Relaxed structures from a DFT study of these cases:
- the etch step (*Si)2(*SiH)CH + F2(g) → (*Si)2CHF + *SiHF (F2 breaking the C-Si dimer bond; C in place of the reacting Si atom) on Si(100)-(2×1), with one H on each dimer atom
- the etch step F2(g) → F (on a further Si) + F (on a further Si), with the surface's Si-Si parted (the first reaction of F2 near the C-Si dimer bond of (*Si)2(*SiH)CH; C in place of the reacting Si atom) on Si(100)-(2×1), with one H on each dimer atom

They can include metastable forms, forms that only their symmetry keeps from distorting, and reference structures, such as a clean host or a free molecule. Many lattices were held, and may come from another functional. Learned potentials proposed many of the starting structures, and made any amorphous part.

A slab (1 C, 2 F, 24 H and 55 Si atoms), relaxed in r2SCAN+rVV10 with the first 32 atoms held:
82
Lattice="10.8715 0 0 0 10.8715 0 0 0 25" pbc="T T F"
H 0.806 0.806 6.005
H 6.239 0.804 6
H 1.912 1.912 6.005
H 7.35 1.914 6
H 3.524 3.524 6.005
H 8.957 3.522 6
H 4.63 4.63 6.005
H 10.068 4.632 6
H 0.804 6.239 6
H 6.242 6.242 6.005
H 7.348 7.348 6.005
H 1.914 7.35 6
H 3.522 8.957 6
H 8.959 8.959 6.005
H 4.632 10.068 6
H 10.066 10.066 6.005
Si 0 0 6.928
Si 5.436 0 6.928
Si 2.718 2.718 6.928
Si 8.154 2.718 6.928
Si 0 5.436 6.928
Si 5.436 5.436 6.928
Si 2.718 8.154 6.928
Si 8.154 8.154 6.928
Si 4.077 1.359 8.287
Si 9.513 1.359 8.287
Si 1.359 4.077 8.287
Si 6.795 4.077 8.287
Si 4.077 6.795 8.287
Si 9.513 6.795 8.287
Si 1.359 9.513 8.287
Si 6.795 9.513 8.287
Si 8.138 0.006 9.647
Si 5.469 2.694 9.627
Si 10.836 2.746 9.642
Si 2.711 5.454 9.632
Si 5.405 8.192 9.645
Si 10.865 8.15 9.638
Si 2.743 10.836 9.65
Si 8.192 5.407 9.653
Si 1.334 1.343 10.893
Si 4.114 4.084 10.905
Si 6.807 6.817 10.892
Si 1.352 6.81 11.016
Si 9.481 9.495 10.973
Si 6.8 1.354 11.055
Si 9.529 4.077 11.122
Si 4.073 9.506 11.121
Si 10.86 0.005 12.246
Si 2.722 2.703 12.152
Si 5.479 5.475 12.216
Si 8.11 8.114 12.304
Si 5.446 0.04 12.484
Si 8.124 2.7 12.483
Si 0.094 5.45 12.47
Si 2.676 8.101 12.477
Si 9.612 1.323 13.742
Si 3.982 1.492 13.701
Si 1.665 4.096 13.688
Si 6.678 4.153 13.724
Si 4.003 6.502 13.697
Si 9.503 6.848 13.718
Si 1.279 9.592 13.728
Si 6.803 9.425 13.763
C 3.236 4.905 14.537
Si 4.633 3.514 14.779
Si 2.214 0.537 14.917
Si 0.595 2.312 14.908
Si 8.282 5.307 15.005
Si 5.143 8.172 14.989
Si 10.359 8.672 14.956
Si 8.649 10.374 14.961
H 4.113 9.21 15.296
H 9.243 4.268 15.476
H 2.957 5.174 15.567
H 2.597 0.19 16.316
H 0.224 2.66 16.311
H 4.789 3.343 16.251
F 7.686 5.987 16.331
F 5.669 7.686 16.424
H 10.735 8.298 16.351
H 8.295 10.745 16.362

A slab (1 C, 2 F, 24 H and 55 Si atoms), relaxed in r2SCAN+rVV10 with the first 32 atoms held:
82
Lattice="10.8715 0 0 0 10.8715 0 0 0 22.5" pbc="T T F"
H 0.806 0.806 6.005
H 6.239 0.804 6
H 1.912 1.912 6.005
H 7.35 1.914 6
H 3.524 3.524 6.005
H 8.957 3.522 6
H 4.63 4.63 6.005
H 10.068 4.632 6
H 0.804 6.239 6
H 6.242 6.242 6.005
H 7.348 7.348 6.005
H 1.914 7.35 6
H 3.522 8.957 6
H 8.959 8.959 6.005
H 4.632 10.068 6
H 10.066 10.066 6.005
Si 0 0 6.928
Si 5.436 0 6.928
Si 2.718 2.718 6.928
Si 8.154 2.718 6.928
Si 0 5.436 6.928
Si 5.436 5.436 6.928
Si 2.718 8.154 6.928
Si 8.154 8.154 6.928
Si 4.077 1.359 8.287
Si 9.513 1.359 8.287
Si 1.359 4.077 8.287
Si 6.795 4.077 8.287
Si 4.077 6.795 8.287
Si 9.513 6.795 8.287
Si 1.359 9.513 8.287
Si 6.795 9.513 8.287
Si 8.134 0.019 9.638
Si 5.476 2.677 9.627
Si 10.865 2.737 9.643
Si 2.686 5.467 9.638
Si 0.008 8.145 9.634
Si 5.418 8.159 9.644
Si 8.162 5.419 9.652
Si 2.736 10.863 9.652
Si 4.089 4.064 10.864
Si 9.505 9.518 10.928
Si 1.38 1.389 10.961
Si 6.765 6.773 10.964
Si 6.807 1.348 11.078
Si 9.527 4.082 11.056
Si 1.338 6.817 11.061
Si 4.073 9.497 11.056
Si 0.002 0.014 12.24
Si 8.138 8.151 12.242
Si 2.784 2.77 12.262
Si 5.383 5.368 12.264
Si 8.195 2.714 12.447
Si 5.441 10.831 12.447
Si 10.858 5.458 12.457
Si 2.698 8.167 12.459
Si 9.628 1.322 13.735
Si 4.034 1.39 13.7
Si 6.763 4.118 13.703
Si 1.549 4.171 13.688
Si 3.985 6.605 13.69
Si 9.423 6.876 13.729
Si 6.832 9.398 13.737
Si 1.277 9.602 13.728
C 2.718 5.436 14.632
Si 2.214 0.536 14.931
Si 0.589 2.326 14.915
Si 7.618 5.938 14.933
Si 5.829 7.565 14.917
Si 10.36 8.666 14.941
Si 8.658 10.37 14.936
Si 5.516 2.635 15.02
H 3.276 4.877 15.394
F 1.842 6.311 15.354
H 6.444 1.706 15.725
F 4.72 3.43 16.187
H 2.591 0.174 16.328
H 0.202 2.657 16.319
H 7.98 5.561 16.33
H 5.496 7.951 16.32
H 10.726 8.302 16.338
H 8.291 10.736 16.335

A slab (1 C, 2 F, 24 H and 55 Si atoms), relaxed in r2SCAN+rVV10 with the first 32 atoms held:
82
Lattice="10.8715 0 0 0 10.8715 0 0 0 22.5" pbc="T T F"
H 0.806 0.806 6.005
H 6.239 0.804 6
H 1.912 1.912 6.005
H 7.35 1.914 6
H 3.524 3.524 6.005
H 8.957 3.522 6
H 4.63 4.63 6.005
H 10.068 4.632 6
H 0.804 6.239 6
H 6.242 6.242 6.005
H 7.348 7.348 6.005
H 1.914 7.35 6
H 3.522 8.957 6
H 8.959 8.959 6.005
H 4.632 10.068 6
H 10.066 10.066 6.005
Si 0 0 6.928
Si 5.436 0 6.928
Si 2.718 2.718 6.928
Si 8.154 2.718 6.928
Si 0 5.436 6.928
Si 5.436 5.436 6.928
Si 2.718 8.154 6.928
Si 8.154 8.154 6.928
Si 4.077 1.359 8.287
Si 9.513 1.359 8.287
Si 1.359 4.077 8.287
Si 6.795 4.077 8.287
Si 4.077 6.795 8.287
Si 9.513 6.795 8.287
Si 1.359 9.513 8.287
Si 6.795 9.513 8.287
Si 8.129 0.024 9.641
Si 5.476 2.677 9.628
Si 10.867 2.734 9.644
Si 2.687 5.467 9.636
Si 0.004 8.149 9.63
Si 5.42 8.158 9.644
Si 8.164 5.416 9.652
Si 2.738 10.861 9.652
Si 4.089 4.063 10.865
Si 9.501 9.521 10.928
Si 1.384 1.386 10.96
Si 6.767 6.768 10.962
Si 6.803 1.352 11.089
Si 9.521 4.07 11.056
Si 1.334 6.821 11.05
Si 4.084 9.504 11.056
Si -0.001 0.019 12.237
Si 8.133 8.153 12.239
Si 2.782 2.77 12.263
Si 5.382 5.369 12.264
Si 10.852 5.459 12.441
Si 2.695 8.174 12.441
Si 8.187 2.717 12.465
Si 5.437 10.839 12.465
Si 9.626 1.315 13.743
Si 4.029 1.408 13.72
Si 6.746 4.123 13.72
Si 1.537 4.173 13.672
Si 3.981 6.617 13.673
Si 9.419 6.87 13.716
Si 6.838 9.399 13.745
Si 1.283 9.607 13.715
C 2.737 5.416 14.616
Si 2.209 0.541 14.929
Si 0.583 2.331 14.918
Si 7.613 5.944 14.93
Si 5.823 7.569 14.917
Si 10.371 8.656 14.915
Si 8.674 10.352 14.948
Si 5.552 2.601 15.056
H 2.108 6.044 15.267
F 6.66 1.488 15.482
F 3.531 4.621 15.498
H 2.575 0.173 16.328
H 0.198 2.669 16.32
H 7.98 5.575 16.329
H 5.483 7.953 16.319
H 10.763 8.267 16.303
H 5.057 3.097 16.358
H 8.37 10.656 16.372
